Relaxed structures from a DFT study of As on Si's site next to interstitial Cl in Si (Fd-3m)

They can include metastable forms, forms that only their symmetry keeps from distorting, and reference structures, such as a clean host or a free molecule. Many lattices were held, and may come from another functional. Learned potentials proposed many of the starting structures, and made any amorphous part.

A supercell with the defect (1 As, 1 Cl and 215 Si atoms), relaxed in r2SCAN:
217
Lattice="16.3327 0 0 0 0 16.3327 0 -16.3327 0" pbc="T T T"
Si 0.671 -4.73 0.649
Si 3.384 -2.038 0.644
Si 6.12 -15.654 0.677
Si 11.517 -15.625 0.714
Si 3.393 -12.937 0.677
Si 8.822 -12.914 0.687
Si 14.268 -12.892 0.703
Si 0.679 -10.201 0.681
Si 6.115 -10.205 0.678
Si 11.559 -10.189 0.685
Si 3.402 -7.487 0.678
Si 8.849 -7.478 0.679
Si 14.295 -7.475 0.677
Si 6.13 -4.77 0.678
Si 11.579 -4.746 0.68
Si 8.84 -2.041 0.686
Si 0.649 -15.524 0.799
Si 14.071 -1.96 0.9
Si 4.756 -14.294 2.037
Si 2.034 -11.568 2.041
Si 7.468 -11.558 2.048
Si 4.754 -8.847 2.041
Si 10.203 -8.833 2.047
Si 15.65 -8.838 2.04
Si 2.03 -6.103 2.02
Si 7.486 -6.122 2.044
Si 12.933 -6.114 2.038
Si 4.747 -3.4 2.02
Si 10.2 -3.398 2.049
Si 15.629 -3.352 2.03
Si 2.008 -0.684 2.025
Si 7.477 -0.679 2.043
Si 10.168 -14.265 2.064
Si 15.612 -14.202 2.134
Si 12.911 -11.54 2.06
Si 12.756 -0.623 2.216
Si 3.389 -15.661 3.386
Si 8.822 -15.647 3.419
Si 6.111 -12.929 3.404
Si 11.556 -12.918 3.416
Si 3.399 -10.211 3.399
Si 8.841 -10.202 3.404
Si 14.286 -10.189 3.412
Si 0.681 -7.475 3.392
Si 6.122 -7.488 3.395
Si 11.569 -7.475 3.403
Si 3.396 -4.76 3.391
Si 8.845 -4.767 3.402
Si 14.291 -4.746 3.393
Si 0.666 -2.033 3.411
Si 6.114 -2.047 3.392
Si 14.257 -15.625 3.455
Si 0.674 -12.882 3.453
Si 11.468 -2.047 3.504
Si 4.762 -6.125 4.749
Si 2.036 -14.293 4.76
Si 7.468 -14.283 4.772
Si 12.908 -14.265 4.803
Si 4.756 -11.567 4.763
Si 10.198 -11.559 4.773
Si 15.639 -11.543 4.788
Si 2.039 -8.845 4.752
Si 7.482 -8.843 4.763
Si 12.924 -8.833 4.769
Si 10.207 -6.12 4.764
Si 15.65 -6.116 4.754
Si 2.039 -3.4 4.757
Si 7.484 -3.401 4.755
Si 12.923 -3.398 4.772
Si 4.757 -0.682 4.753
Si 10.148 -0.666 4.824
Si 15.641 -0.671 4.775
Si 6.114 -15.656 6.125
Si 0.678 -15.649 6.129
Si 11.553 -15.647 6.15
Si 3.4 -12.935 6.118
Si 8.84 -12.929 6.131
Si 14.284 -12.914 6.149
Si 0.684 -10.208 6.122
Si 6.124 -10.211 6.122
Si 11.567 -10.202 6.131
Si 3.407 -7.493 6.109
Si 8.849 -7.487 6.123
Si 14.292 -7.479 6.123
Si 0.681 -4.766 6.118
Si 6.131 -4.771 6.108
Si 11.569 -4.767 6.126
Si 3.403 -2.043 6.118
Si 8.824 -2.049 6.148
Si 14.285 -2.041 6.132
Si 4.757 -14.289 7.482
Si 10.2 -14.283 7.503
Si 15.652 -14.288 7.492
Si 2.041 -11.579 7.48
Si 7.483 -11.568 7.489
Si 12.923 -11.558 7.504
Si 4.766 -8.851 7.479
Si 15.649 -8.868 7.462
Si 10.208 -8.843 7.489
Si 2.047 -6.138 7.464
Si 7.491 -6.125 7.48
Si 12.928 -6.122 7.485
Si 4.779 -3.407 7.463
Si 10.216 -3.401 7.487
Si 15.653 -3.407 7.481
Si 2.045 -0.681 7.48
Si 7.49 -0.676 7.481
Si 12.928 -0.679 7.494
Si 3.406 -15.655 8.842
Si 6.126 -12.939 8.845
Si 3.41 -10.226 8.836
Si 8.85 -10.211 8.848
Si 0.694 -7.538 8.793
Si 6.132 -7.492 8.839
Si 11.576 -7.488 8.849
Si 3.422 -4.78 8.81
Si 8.863 -4.771 8.841
Si 14.293 -4.77 8.841
Si 0.693 -2.055 8.835
Si 6.162 -2.054 8.81
Si 8.847 -15.656 8.858
Si 14.294 -15.654 8.852
Si 0.684 -12.937 8.854
Si 11.568 -12.929 8.861
Si 14.294 -10.205 8.856
Si 11.579 -2.047 8.857
Si 15.644 -6.214 10.118
Si 4.838 -0.673 10.134
Si 2.04 -14.305 10.219
Si 7.49 -14.29 10.215
Si 12.935 -14.294 10.216
Si 4.767 -11.582 10.205
Si 10.209 -11.567 10.216
Si 15.654 -11.574 10.212
Si 2.05 -8.868 10.189
Si 7.492 -8.85 10.206
Si 12.931 -8.847 10.218
Si 4.775 -6.132 10.196
Si 10.223 -6.125 10.209
Si 2.072 -3.425 10.164
Si 7.508 -3.407 10.192
Si 12.951 -3.4 10.224
Si 10.218 -0.682 10.215
Si 15.664 -0.69 10.197
Si 0.71 -4.9 11.425
Si 3.425 -7.522 11.547
Si 6.161 -4.78 11.549
Si 3.512 -2.053 11.46
Si 0.669 -15.672 11.583
Si 6.129 -15.655 11.565
Si 11.585 -15.661 11.582
Si 3.4 -12.938 11.572
Si 8.853 -12.935 11.571
Si 14.294 -12.937 11.579
Si 0.683 -10.21 11.565
Si 6.135 -10.225 11.561
Si 11.573 -10.211 11.573
Si 8.863 -7.493 11.564
Si 14.294 -7.486 11.569
Si 11.58 -4.76 11.576
Si 8.853 -2.044 11.568
Si 14.327 -2.038 11.587
Si 15.683 -3.561 12.762
Si 2.17 -0.673 12.801
Si 4.752 -14.305 12.932
Si 10.212 -14.294 12.935
Si 2.043 -11.568 12.928
Si 7.491 -11.579 12.931
Si 12.931 -11.568 12.937
Si 4.783 -8.868 12.921
Si 10.22 -8.845 12.933
Si 15.657 -8.847 12.926
Si 2.075 -6.165 12.896
Si 7.507 -6.138 12.924
Si 12.951 -6.103 12.942
Si 4.807 -3.425 12.899
Si 10.214 -3.4 12.933
Si 7.491 -0.681 12.926
Si 15.653 -14.292 12.954
Si 12.945 -0.684 12.962
As 1.58 -2.895 13.391
Si 3.388 -15.672 14.303
Si 8.842 -15.649 14.293
Si 14.174 -15.525 14.321
Si 0.675 -12.917 14.296
Si 6.118 -12.937 14.288
Si 11.52 -12.883 14.298
Si 3.407 -10.21 14.288
Si 8.85 -10.209 14.288
Si 14.29 -10.201 14.292
Si 0.695 -7.489 14.277
Si 6.178 -7.539 14.277
Si 11.579 -7.475 14.291
Si 3.547 -4.901 14.261
Si 8.853 -4.766 14.291
Si 14.322 -4.73 14.301
Si 6.137 -2.055 14.278
Si 11.56 -2.033 14.305
Cl 16.159 -1.834 15.157
Si 2.046 -8.847 15.648
Si 15.664 -6.124 15.64
Si 2.21 -3.562 15.621
Si 4.775 -0.69 15.641
Si 2.017 -14.292 15.651
Si 7.48 -14.288 15.653
Si 12.839 -14.203 15.693
Si 4.759 -11.574 15.65
Si 15.645 -11.559 15.659
Si 10.184 -11.544 15.666
Si 7.51 -8.868 15.655
Si 12.931 -8.838 15.654
Si 4.854 -6.214 15.66
Si 10.218 -6.116 15.654
Si 7.49 -3.407 15.651
Si 12.941 -3.352 15.675
Si 10.197 -0.671 15.663
Si 15.206 -0.271 16.098

A supercell with the defect (1 Cl and 216 Si atoms, charge +1), relaxed in r2SCAN:
217
Lattice="16.3327 0 0 0 0 16.3327 0 -16.3327 0" pbc="T T T"
Si 0.678 -15.651 0.687
Si 6.117 -15.653 0.69
Si 11.562 -15.65 0.697
Si 3.398 -12.934 0.679
Si 8.842 -12.928 0.687
Si 14.287 -12.924 0.698
Si 0.684 -10.225 0.674
Si 6.124 -10.211 0.677
Si 11.567 -10.203 0.686
Si 3.411 -7.499 0.663
Si 8.849 -7.486 0.677
Si 14.289 -7.483 0.683
Si 0.683 -4.769 0.677
Si 6.138 -4.773 0.663
Si 11.566 -4.765 0.681
Si 3.409 -2.044 0.68
Si 8.84 -2.046 0.693
Si 14.287 -2.042 0.687
Si 4.753 -14.292 2.044
Si 2.038 -11.583 2.045
Si 7.482 -11.568 2.043
Si 4.766 -8.854 2.037
Si 15.646 -8.881 2.012
Si 10.207 -8.844 2.043
Si 2.051 -6.143 2.017
Si 7.493 -6.127 2.037
Si 12.926 -6.123 2.04
Si 4.786 -3.409 2.017
Si 10.214 -3.401 2.046
Si 15.655 -3.408 2.036
Si 2.045 -0.684 2.038
Si 7.499 -0.676 2.034
Si 12.931 -0.679 2.05
Si 10.206 -14.285 2.052
Si 15.651 -14.293 2.05
Si 12.925 -11.565 2.052
Si 0.696 -7.548 3.341
Si 3.396 -15.656 3.407
Si 8.851 -15.654 3.408
Si 14.293 -15.656 3.413
Si 0.678 -12.942 3.417
Si 6.122 -12.936 3.4
Si 11.569 -12.93 3.412
Si 3.408 -10.224 3.395
Si 8.848 -10.211 3.401
Si 14.29 -10.214 3.41
Si 6.134 -7.496 3.394
Si 11.571 -7.486 3.402
Si 3.432 -4.788 3.361
Si 8.858 -4.77 3.4
Si 14.293 -4.768 3.394
Si 0.688 -2.052 3.394
Si 6.162 -2.054 3.368
Si 11.576 -2.042 3.411
Si 2.047 -8.867 4.75
Si 15.645 -6.221 4.663
Si 2.077 -3.431 4.707
Si 4.825 -0.678 4.698
Si 2.029 -14.309 4.789
Si 7.487 -14.29 4.76
Si 12.932 -14.294 4.772
Si 4.764 -11.581 4.761
Si 10.208 -11.568 4.766
Si 15.649 -11.578 4.773
Si 7.491 -8.852 4.762
Si 12.928 -8.848 4.763
Si 4.777 -6.136 4.751
Si 10.218 -6.125 4.764
Si 7.502 -3.405 4.756
Si 12.942 -3.401 4.772
Si 10.216 -0.679 4.77
Si 15.66 -0.696 4.761
Si 0.748 -4.933 5.951
Si 3.513 -2.082 6.013
Si 6.132 -15.657 6.118
Si 11.576 -15.653 6.136
Si 3.399 -12.938 6.128
Si 8.845 -12.932 6.12
Si 14.29 -12.941 6.142
Si 0.682 -10.214 6.121
Si 6.131 -10.223 6.117
Si 11.569 -10.207 6.122
Si 3.428 -7.52 6.105
Si 8.857 -7.49 6.119
Si 14.295 -7.493 6.118
Si 6.15 -4.783 6.109
Si 11.577 -4.761 6.127
Si 14.325 -2.058 6.136
Si 8.855 -2.043 6.125
Si 0.671 -15.692 6.157
Si 15.73 -3.629 7.273
Si 2.204 -0.714 7.359
Si 4.767 -14.296 7.482
Si 10.199 -14.286 7.487
Si 15.639 -14.298 7.534
Si 2.044 -11.568 7.484
Si 7.489 -11.571 7.484
Si 12.923 -11.562 7.49
Si 4.779 -8.866 7.479
Si 15.653 -8.853 7.48
Si 10.215 -8.841 7.485
Si 2.066 -6.173 7.458
Si 7.504 -6.132 7.482
Si 12.948 -6.112 7.485
Si 4.801 -3.42 7.465
Si 10.217 -3.399 7.487
Si 7.493 -0.68 7.482
Si 12.938 -0.663 7.52
Si 1.153 -2.515 8.412
Si 3.418 -15.675 8.846
Si 8.841 -15.646 8.85
Si 6.125 -12.931 8.845
Si 11.467 -12.833 8.84
Si 3.406 -10.211 8.845
Si 8.817 -10.173 8.841
Si 14.285 -10.202 8.848
Si 0.687 -7.498 8.838
Si 6.136 -7.495 8.834
Si 11.578 -7.476 8.844
Si 3.456 -4.822 8.814
Si 8.856 -4.762 8.845
Si 14.34 -4.756 8.835
Si 6.137 -2.048 8.84
Si 14.073 -15.423 8.924
Si 0.672 -12.914 8.851
Si 11.564 -2.026 8.855
Cl 15.776 -1.342 8.951
Si 2.043 -14.284 10.182
Si 7.482 -14.285 10.21
Si 4.766 -11.568 10.204
Si 15.643 -11.556 10.214
Si 10.145 -11.506 10.224
Si 2.044 -8.851 10.205
Si 7.479 -8.83 10.211
Si 12.926 -8.84 10.209
Si 4.791 -6.154 10.204
Si 10.222 -6.113 10.206
Si 15.657 -6.141 10.2
Si 7.493 -3.404 10.206
Si 12.961 -3.364 10.196
Si 4.785 -0.685 10.206
Si 10.198 -0.669 10.216
Si 12.753 -14.119 10.276
Si 2.133 -3.502 10.25
Si 15.215 -0.208 10.678
Si 6.129 -15.65 11.574
Si 11.512 -15.624 11.604
Si 3.405 -12.935 11.562
Si 8.823 -12.912 11.578
Si 14.263 -12.881 11.593
Si 0.678 -10.204 11.572
Si 6.118 -10.199 11.567
Si 11.555 -10.187 11.575
Si 3.396 -7.483 11.565
Si 8.851 -7.472 11.566
Si 14.29 -7.487 11.571
Si 0.656 -4.772 11.572
Si 6.125 -4.762 11.563
Si 11.594 -4.746 11.557
Si 3.417 -2.03 11.567
Si 8.844 -2.038 11.573
Si 0.72 -15.553 11.659
Si 14.168 -2.011 11.725
Si 4.761 -14.292 12.929
Si 2.038 -11.573 12.923
Si 7.469 -11.556 12.938
Si 4.756 -8.843 12.927
Si 10.201 -8.831 12.936
Si 15.65 -8.844 12.933
Si 2.035 -6.121 12.933
Si 7.485 -6.121 12.925
Si 12.934 -6.117 12.927
Si 4.767 -3.403 12.931
Si 10.212 -3.399 12.924
Si 15.652 -3.381 12.945
Si 2.038 -0.692 12.943
Si 7.485 -0.678 12.936
Si 10.167 -14.267 12.96
Si 15.619 -14.233 12.983
Si 12.91 -11.535 12.956
Si 12.822 -0.642 13.037
Si 3.403 -15.652 14.293
Si 8.823 -15.646 14.313
Si 14.271 -15.637 14.326
Si 0.677 -12.901 14.319
Si 6.113 -12.926 14.296
Si 11.557 -12.919 14.305
Si 3.399 -10.212 14.284
Si 8.842 -10.201 14.293
Si 14.285 -10.189 14.306
Si 0.677 -7.487 14.294
Si 6.126 -7.488 14.282
Si 11.567 -7.474 14.291
Si 3.402 -4.763 14.289
Si 8.85 -4.763 14.281
Si 14.287 -4.759 14.294
Si 0.678 -2.038 14.312
Si 6.126 -2.041 14.293
Si 11.505 -2.043 14.351
Si 2.04 -8.856 15.645
Si 4.768 -6.129 15.641
Si 10.205 -6.119 15.65
Si 7.495 -3.402 15.645
Si 2.035 -14.293 15.652
Si 7.468 -14.282 15.665
Si 12.915 -14.273 15.676
Si 4.755 -11.567 15.653
Si 10.199 -11.559 15.662
Si 15.639 -11.56 15.663
Si 7.483 -8.844 15.652
Si 12.922 -8.832 15.659
Si 15.65 -6.123 15.652
Si 2.047 -3.405 15.656
Si 12.924 -3.397 15.659
Si 4.765 -0.681 15.653
Si 10.175 -0.668 15.688
Si 15.645 -0.674 15.664
